Relaxed structures from a DFT study of an uncharged 180° domain wall in an SnS-type monolayer of SnTe; at +4% strain along the armchair axis with the other axis held

They can include metastable forms, forms that only their symmetry keeps from distorting, and reference structures, such as a clean host or a free molecule. Many lattices were held, and may come from another functional.

A free-standing sheet (12 Sn and 12 Te atoms), relaxed in r2SCAN+rVV10:
24
Lattice="4.7893 0 0 0 27.0031 0 0 0 18" pbc="T T F"
Te 0.203 0 7.481
Te 0.231 4.487 7.499
Te 0.231 9.015 7.499
Te 0.203 13.502 7.481
Te 0.175 17.988 7.499
Te 0.175 22.516 7.499
Sn 2.748 2.25 7.642
Sn 2.891 6.751 7.622
Sn 2.748 11.252 7.642
Sn 2.447 15.752 7.642
Sn 2.305 20.252 7.622
Sn 2.447 24.753 7.642
Sn 0.203 0 10.354
Sn 0.46 4.501 10.37
Sn 0.46 9.001 10.37
Sn 0.203 13.502 10.354
Sn 4.736 18.002 10.37
Sn 4.736 22.502 10.37
Te 2.611 2.235 10.514
Te 2.633 6.751 10.494
Te 2.611 11.267 10.514
Te 2.585 15.736 10.514
Te 2.562 20.252 10.494
Te 2.585 24.768 10.514

A free-standing sheet (12 Sn and 12 Te atoms), relaxed in r2SCAN+rVV10:
24
Lattice="4.7893 0 0 0 27.0031 0 0 0 18" pbc="T T F"
Te 0.028 0 7.525
Te 0.028 4.501 7.525
Te 0.028 9.001 7.525
Te 0.028 13.502 7.525
Te 0.028 18.002 7.525
Te 0.028 22.503 7.525
Sn 2.773 2.25 7.598
Sn 2.773 6.751 7.598
Sn 2.773 11.251 7.598
Sn 2.773 15.752 7.598
Sn 2.773 20.252 7.598
Sn 2.773 24.753 7.598
Sn 0.378 0 10.402
Sn 0.378 4.501 10.402
Sn 0.378 9.001 10.402
Sn 0.378 13.502 10.402
Sn 0.378 18.002 10.402
Sn 0.378 22.503 10.402
Te 2.423 2.25 10.475
Te 2.423 6.751 10.475
Te 2.423 11.251 10.475
Te 2.423 15.752 10.475
Te 2.423 20.252 10.475
Te 2.423 24.753 10.475

A free-standing sheet (12 Sn and 12 Te atoms), relaxed in r2SCAN+rVV10:
24
Lattice="4.7893 0 0 0 27.0031 0 0 0 18" pbc="T T F"
Te 0.193 0.008 7.483
Te 0.222 4.484 7.492
Te 0.237 9.01 7.505
Te 0.213 13.51 7.483
Te 0.184 17.985 7.492
Te 0.169 22.512 7.505
Sn 2.683 2.253 7.645
Sn 2.885 6.754 7.624
Sn 2.806 11.254 7.636
Sn 2.512 15.755 7.645
Sn 2.311 20.256 7.624
Sn 2.389 24.756 7.636
Sn 0.117 -0.003 10.355
Sn 0.412 4.498 10.364
Sn 0.49 8.998 10.376
Sn 0.289 13.499 10.355
Sn 4.784 17.999 10.364
Sn 4.705 22.499 10.376
Te 2.607 2.242 10.517
Te 2.632 6.742 10.495
Te 2.617 11.268 10.508
Te 2.588 15.744 10.517
Te 2.563 20.243 10.495
Te 2.578 24.77 10.508

A free-standing sheet (20 Sn and 20 Te atoms), relaxed in r2SCAN+rVV10:
40
Lattice="4.7893 0 0 0 45.0052 0 0 0 18" pbc="T T F"
Te 0.203 0 7.476
Te 0.247 4.472 7.503
Te 0.286 8.993 7.522
Te 0.286 13.51 7.522
Te 0.247 18.031 7.503
Te 0.203 22.503 7.476
Te 0.159 26.975 7.503
Te 0.12 31.495 7.522
Te 0.12 36.012 7.522
Te 0.159 40.533 7.503
Sn 2.786 2.25 7.643
Sn 2.99 6.749 7.608
Sn 3.028 11.251 7.601
Sn 2.99 15.754 7.608
Sn 2.786 20.253 7.643
Sn 2.409 24.752 7.643
Sn 2.205 29.251 7.608
Sn 2.168 33.754 7.601
Sn 2.205 38.256 7.608
Sn 2.409 42.755 7.643
Sn 0.203 0 10.349
Sn 0.203 22.503 10.349
Sn 0.524 4.501 10.376
Sn 0.625 9 10.397
Sn 0.625 13.502 10.397
Sn 0.524 18.001 10.376
Sn 4.671 27.004 10.376
Sn 4.57 31.503 10.397
Sn 4.57 36.005 10.397
Sn 4.671 40.504 10.376
Te 2.615 2.226 10.516
Te 2.667 6.733 10.483
Te 2.685 11.251 10.477
Te 2.667 15.77 10.483
Te 2.615 20.276 10.516
Te 2.58 24.729 10.516
Te 2.529 29.236 10.483
Te 2.51 33.754 10.477
Te 2.529 38.272 10.483
Te 2.58 42.779 10.516

A free-standing sheet (20 Sn and 20 Te atoms), relaxed in r2SCAN+rVV10:
40
Lattice="4.7893 0 0 0 45.0052 0 0 0 18" pbc="T T F"
Te 0.028 0 7.525
Te 0.028 4.501 7.525
Te 0.028 9.001 7.525
Te 0.028 13.502 7.525
Te 0.028 18.002 7.525
Te 0.028 22.503 7.525
Te 0.028 27.003 7.525
Te 0.028 31.504 7.525
Te 0.028 36.004 7.525
Te 0.028 40.505 7.525
Sn 2.773 2.25 7.598
Sn 2.773 6.751 7.598
Sn 2.773 11.251 7.598
Sn 2.773 15.752 7.598
Sn 2.773 20.252 7.598
Sn 2.773 24.753 7.598
Sn 2.773 29.253 7.598
Sn 2.773 33.754 7.598
Sn 2.773 38.254 7.598
Sn 2.773 42.755 7.598
Sn 0.378 0 10.402
Sn 0.378 4.501 10.402
Sn 0.378 9.001 10.402
Sn 0.378 13.502 10.402
Sn 0.378 18.002 10.402
Sn 0.378 22.503 10.402
Sn 0.378 27.003 10.402
Sn 0.378 31.504 10.402
Sn 0.378 36.004 10.402
Sn 0.378 40.505 10.402
Te 2.423 2.25 10.475
Te 2.423 6.751 10.475
Te 2.423 11.251 10.475
Te 2.423 15.752 10.475
Te 2.423 20.252 10.475
Te 2.423 24.753 10.475
Te 2.423 29.253 10.475
Te 2.423 33.754 10.475
Te 2.423 38.254 10.475
Te 2.423 42.755 10.475

A free-standing sheet (20 Sn and 20 Te atoms), relaxed in r2SCAN+rVV10:
40
Lattice="4.7893 0 0 0 45.0052 0 0 0 18" pbc="T T F"
Te 0.192 0.014 7.477
Te 0.233 4.473 7.497
Te 0.282 8.987 7.531
Te 0.29 13.503 7.518
Te 0.26 18.028 7.501
Te 0.214 22.517 7.477
Te 0.173 26.976 7.497
Te 0.124 31.49 7.531
Te 0.116 36.006 7.518
Te 0.146 40.53 7.501
Sn 2.704 2.255 7.65
Sn 2.962 6.751 7.626
Sn 3.026 11.248 7.606
Sn 3.01 15.753 7.593
Sn 2.857 20.256 7.63
Sn 2.492 24.757 7.65
Sn 2.234 29.254 7.626
Sn 2.169 33.75 7.606
Sn 2.185 38.255 7.593
Sn 2.338 42.759 7.63
Sn 0.097 -0.004 10.35
Sn 0.462 4.496 10.37
Sn 0.616 9 10.407
Sn 0.631 13.505 10.394
Sn 0.567 18.001 10.374
Sn 0.309 22.498 10.35
Sn 4.733 26.999 10.37
Sn 4.58 31.503 10.407
Sn 4.564 36.008 10.394
Sn 4.628 40.504 10.374
Te 2.609 2.236 10.523
Te 2.655 6.725 10.499
Te 2.685 11.25 10.482
Te 2.677 15.765 10.469
Te 2.628 20.279 10.503
Te 2.587 24.739 10.523
Te 2.54 29.228 10.499
Te 2.511 33.752 10.482
Te 2.519 38.268 10.469
Te 2.568 42.782 10.503

A free-standing sheet (2 Sn and 2 Te atoms), relaxed in PBEsol:
4
Lattice="4.652 0 0 0 4.4732 0 0 0 18" pbc="T T F"
Te 0.197 0 7.452
Sn 2.523 2.237 7.672
Sn 0.197 0 10.328
Te 2.523 2.237 10.548

A free-standing sheet (12 Sn and 12 Te atoms), relaxed in PBEsol:
24
Lattice="4.652 0 0 0 26.839 0 0 0 18" pbc="T T F"
Te 0.098 0 7.46
Te 0.098 4.473 7.46
Te 0.098 8.946 7.46
Te 0.098 13.419 7.46
Te 0.098 17.893 7.46
Te 0.098 22.366 7.46
Sn 2.622 2.237 7.662
Sn 2.622 6.71 7.662
Sn 2.622 11.183 7.662
Sn 2.622 15.656 7.662
Sn 2.622 20.129 7.662
Sn 2.622 24.602 7.662
Sn 0.296 0 10.338
Sn 0.296 4.473 10.338
Sn 0.296 8.946 10.338
Sn 0.296 13.419 10.338
Sn 0.296 17.893 10.338
Sn 0.296 22.366 10.338
Te 2.424 2.237 10.54
Te 2.424 6.71 10.54
Te 2.424 11.183 10.54
Te 2.424 15.656 10.54
Te 2.424 20.129 10.54
Te 2.424 24.602 10.54

A free-standing sheet (12 Sn and 12 Te atoms), relaxed in PBEsol:
24
Lattice="4.652 0 0 0 26.839 0 0 0 18" pbc="T T F"
Te 0.198 0 7.451
Te 0.197 4.473 7.451
Te 0.197 8.946 7.451
Te 0.197 13.42 7.451
Te 0.198 17.892 7.451
Te 0.197 22.366 7.451
Sn 2.523 2.237 7.673
Sn 2.523 6.709 7.672
Sn 2.523 11.183 7.672
Sn 2.523 15.656 7.673
Sn 2.524 20.129 7.672
Sn 2.524 24.602 7.672
Sn 0.197 0 10.327
Sn 0.197 4.473 10.328
Sn 0.197 8.947 10.328
Sn 0.197 13.419 10.327
Sn 0.198 17.893 10.328
Sn 0.198 22.366 10.328
Te 2.523 2.236 10.549
Te 2.523 6.71 10.549
Te 2.523 11.183 10.549
Te 2.524 15.656 10.549
Te 2.523 20.129 10.549
Te 2.524 24.603 10.549

A free-standing sheet (20 Sn and 20 Te atoms), relaxed in PBEsol:
40
Lattice="4.652 0 0 0 44.7316 0 0 0 18" pbc="T T F"
Te 0.098 0 7.46
Te 0.098 4.473 7.46
Te 0.098 8.946 7.46
Te 0.098 13.419 7.46
Te 0.098 17.893 7.46
Te 0.098 22.366 7.46
Te 0.098 26.839 7.46
Te 0.098 31.312 7.46
Te 0.098 35.785 7.46
Te 0.098 40.258 7.46
Sn 2.622 2.237 7.662
Sn 2.622 6.71 7.662
Sn 2.622 11.183 7.662
Sn 2.622 15.656 7.662
Sn 2.622 20.129 7.662
Sn 2.622 24.602 7.662
Sn 2.622 29.076 7.662
Sn 2.622 33.549 7.662
Sn 2.622 38.022 7.662
Sn 2.622 42.495 7.662
Sn 0.296 0 10.338
Sn 0.296 4.473 10.338
Sn 0.296 8.946 10.338
Sn 0.296 13.419 10.338
Sn 0.296 17.893 10.338
Sn 0.296 22.366 10.338
Sn 0.296 26.839 10.338
Sn 0.296 31.312 10.338
Sn 0.296 35.785 10.338
Sn 0.296 40.258 10.338
Te 2.424 2.237 10.54
Te 2.424 6.71 10.54
Te 2.424 11.183 10.54
Te 2.424 15.656 10.54
Te 2.424 20.129 10.54
Te 2.424 24.602 10.54
Te 2.424 29.076 10.54
Te 2.424 33.549 10.54
Te 2.424 38.022 10.54
Te 2.424 42.495 10.54

A free-standing sheet (20 Sn and 20 Te atoms), relaxed in PBEsol:
40
Lattice="4.652 0 0 0 44.7316 0 0 0 18" pbc="T T F"
Te 0.195 0 7.45
Te 0.202 4.474 7.452
Te 0.206 8.946 7.452
Te 0.206 13.419 7.451
Te 0.204 17.893 7.451
Te 0.199 22.366 7.45
Te 0.192 26.839 7.452
Te 0.189 31.312 7.452
Te 0.188 35.785 7.451
Te 0.191 40.258 7.451
Sn 2.534 2.237 7.674
Sn 2.56 6.71 7.673
Sn 2.578 11.183 7.672
Sn 2.57 15.656 7.672
Sn 2.551 20.129 7.671
Sn 2.513 24.603 7.674
Sn 2.486 29.076 7.673
Sn 2.468 33.548 7.672
Sn 2.476 38.022 7.672
Sn 2.495 42.495 7.671
Sn 0.187 0 10.326
Sn 0.225 4.473 10.329
Sn 0.244 8.947 10.328
Sn 0.252 13.42 10.328
Sn 0.234 17.893 10.327
Sn 0.208 22.366 10.326
Sn 0.169 26.839 10.329
Sn 0.15 31.312 10.328
Sn 0.142 35.786 10.328
Sn 0.16 40.258 10.327
Te 2.525 2.236 10.55
Te 2.53 6.71 10.549
Te 2.532 11.183 10.549
Te 2.532 15.656 10.548
Te 2.528 20.129 10.548
Te 2.521 24.602 10.55
Te 2.517 29.076 10.549
Te 2.514 33.549 10.549
Te 2.515 38.022 10.548
Te 2.518 42.495 10.548

A free-standing sheet (2 Sn and 2 Te atoms), relaxed in LDA:
4
Lattice="4.6133 0 0 0 4.436 0 0 0 18" pbc="T T F"
Te 0.196 0 7.467
Sn 2.502 2.218 7.673
Sn 0.196 0 10.327
Te 2.502 2.218 10.533

A free-standing sheet (12 Sn and 12 Te atoms), relaxed in LDA:
24
Lattice="4.6133 0 0 0 26.616 0 0 0 18" pbc="T T F"
Te 0.099 0 7.474
Te 0.099 4.436 7.474
Te 0.099 8.872 7.474
Te 0.099 13.308 7.474
Te 0.099 17.744 7.474
Te 0.099 22.18 7.474
Sn 2.599 2.218 7.664
Sn 2.599 6.654 7.664
Sn 2.599 11.09 7.664
Sn 2.599 15.526 7.664
Sn 2.599 19.962 7.664
Sn 2.599 24.398 7.664
Sn 0.292 0 10.336
Sn 0.292 4.436 10.336
Sn 0.292 8.872 10.336
Sn 0.292 13.308 10.336
Sn 0.292 17.744 10.336
Sn 0.292 22.18 10.336
Te 2.406 2.218 10.526
Te 2.406 6.654 10.526
Te 2.406 11.09 10.526
Te 2.406 15.526 10.526
Te 2.406 19.962 10.526
Te 2.406 24.398 10.526

A free-standing sheet (12 Sn and 12 Te atoms), relaxed in LDA:
24
Lattice="4.6133 0 0 0 26.616 0 0 0 18" pbc="T T F"
Te 0.196 0 7.465
Te 0.195 4.436 7.466
Te 0.195 8.872 7.465
Te 0.195 13.308 7.465
Te 0.196 17.744 7.466
Te 0.196 22.18 7.465
Sn 2.502 2.218 7.674
Sn 2.502 6.654 7.674
Sn 2.501 11.09 7.673
Sn 2.502 15.526 7.674
Sn 2.503 19.962 7.674
Sn 2.503 24.398 7.673
Sn 0.196 0 10.326
Sn 0.195 4.436 10.327
Sn 0.195 8.872 10.326
Sn 0.195 13.308 10.326
Sn 0.196 17.744 10.327
Sn 0.196 22.18 10.326
Te 2.502 2.218 10.535
Te 2.502 6.654 10.535
Te 2.502 11.09 10.534
Te 2.503 15.526 10.535
Te 2.502 19.962 10.535
Te 2.503 24.398 10.534

A free-standing sheet (20 Sn and 20 Te atoms), relaxed in LDA:
40
Lattice="4.6133 0 0 0 44.36 0 0 0 18" pbc="T T F"
Te 0.099 0 7.474
Te 0.099 4.436 7.474
Te 0.099 8.872 7.474
Te 0.099 13.308 7.474
Te 0.099 17.744 7.474
Te 0.099 22.18 7.474
Te 0.099 26.616 7.474
Te 0.099 31.052 7.474
Te 0.099 35.488 7.474
Te 0.099 39.924 7.474
Sn 2.599 2.218 7.664
Sn 2.599 6.654 7.664
Sn 2.599 11.09 7.664
Sn 2.599 15.526 7.664
Sn 2.599 19.962 7.664
Sn 2.599 24.398 7.664
Sn 2.599 28.834 7.664
Sn 2.599 33.27 7.664
Sn 2.599 37.706 7.664
Sn 2.599 42.142 7.664
Sn 0.293 0 10.336
Sn 0.293 4.436 10.336
Sn 0.293 8.872 10.336
Sn 0.293 13.308 10.336
Sn 0.293 17.744 10.336
Sn 0.293 22.18 10.336
Sn 0.293 26.616 10.336
Sn 0.293 31.052 10.336
Sn 0.293 35.488 10.336
Sn 0.293 39.924 10.336
Te 2.405 2.218 10.526
Te 2.405 6.654 10.526
Te 2.405 11.09 10.526
Te 2.405 15.526 10.526
Te 2.405 19.962 10.526
Te 2.405 24.398 10.526
Te 2.405 28.834 10.526
Te 2.405 33.27 10.526
Te 2.405 37.706 10.526
Te 2.405 42.142 10.526

A free-standing sheet (20 Sn and 20 Te atoms), relaxed in LDA:
40
Lattice="4.6133 0 0 0 44.36 0 0 0 18" pbc="T T F"
Te 0.194 0 7.465
Te 0.2 4.436 7.466
Te 0.203 8.872 7.467
Te 0.203 13.308 7.466
Te 0.201 17.744 7.465
Te 0.198 22.18 7.465
Te 0.191 26.616 7.466
Te 0.188 31.052 7.467
Te 0.188 35.488 7.466
Te 0.19 39.924 7.465
Sn 2.509 2.218 7.674
Sn 2.528 6.654 7.674
Sn 2.541 11.09 7.673
Sn 2.536 15.526 7.672
Sn 2.522 19.962 7.673
Sn 2.495 24.398 7.674
Sn 2.476 28.834 7.674
Sn 2.464 33.27 7.673
Sn 2.469 37.706 7.672
Sn 2.483 42.142 7.673
Sn 0.189 0 10.326
Sn 0.215 4.436 10.327
Sn 0.229 8.872 10.328
Sn 0.234 13.308 10.327
Sn 0.222 17.744 10.326
Sn 0.203 22.18 10.326
Sn 0.176 26.616 10.327
Sn 0.162 31.052 10.328
Sn 0.157 35.488 10.327
Sn 0.17 39.924 10.326
Te 2.504 2.218 10.535
Te 2.508 6.654 10.535
Te 2.51 11.09 10.534
Te 2.509 15.526 10.533
Te 2.507 19.962 10.534
Te 2.5 24.398 10.535
Te 2.497 28.834 10.535
Te 2.495 33.27 10.534
Te 2.495 37.706 10.533
Te 2.498 42.142 10.534
